Relaxed structures from a DFT study of a free-standing (011) film of 8 cation layers cut from polar orthorhombic (Pca21) ZrO2; polar axis c, in-plane lattice relaxed, with areas as cut, bare, faces named by its polarization as cut

They can include metastable forms, forms that only their symmetry keeps from distorting, and reference structures, such as a clean host or a free molecule. Many lattices were held, and may come from another functional. Learned potentials proposed many of the starting structures, and made any amorphous part.

A film (32 O and 16 Zr atoms), relaxed in r2SCAN+rVV10 with the lattice free:
48
Lattice="5.4139 0.0007 0 0.001 6.805 0 0 0 27.3" pbc="T T F"
O 2.779 1.485 6.99
O 2.78 4.887 6.99
O 0.254 1.485 7.066
O 0.255 4.887 7.066
Zr 1.578 3.187 7.449
Zr 1.578 6.589 7.449
Zr 4.231 1.484 8.543
Zr 4.232 4.887 8.543
O 3.039 3.186 8.873
O 3.04 6.589 8.873
O 0.23 3.185 9.015
O 0.231 6.588 9.015
O 4.483 1.485 10.749
O 4.484 4.887 10.749
O 1.679 1.484 10.858
O 1.68 4.886 10.858
Zr 0.548 3.186 11.155
Zr 0.548 6.588 11.155
Zr 3.166 1.483 12.381
Zr 3.167 4.886 12.381
O 2.038 3.185 12.674
O 2.038 6.588 12.674
O 4.645 3.185 12.768
O 4.646 6.588 12.768
O 3.518 1.484 14.532
O 3.518 4.886 14.532
O 0.712 1.483 14.627
O 0.712 4.885 14.627
Zr 4.997 3.185 14.919
Zr 4.998 6.588 14.919
Zr 2.202 1.483 16.145
Zr 2.203 4.885 16.145
O 1.072 3.184 16.442
O 1.072 6.587 16.442
O 3.682 3.184 16.551
O 3.683 6.587 16.551
O 2.525 1.483 18.285
O 2.525 4.885 18.285
O 5.131 1.483 18.428
O 5.131 4.885 18.428
Zr 3.94 3.185 18.756
Zr 3.941 6.587 18.756
Zr 1.181 1.482 19.853
Zr 1.182 4.884 19.853
O 2.505 3.183 20.235
O 2.506 6.586 20.235
O 5.394 3.184 20.31
O 5.394 6.587 20.31
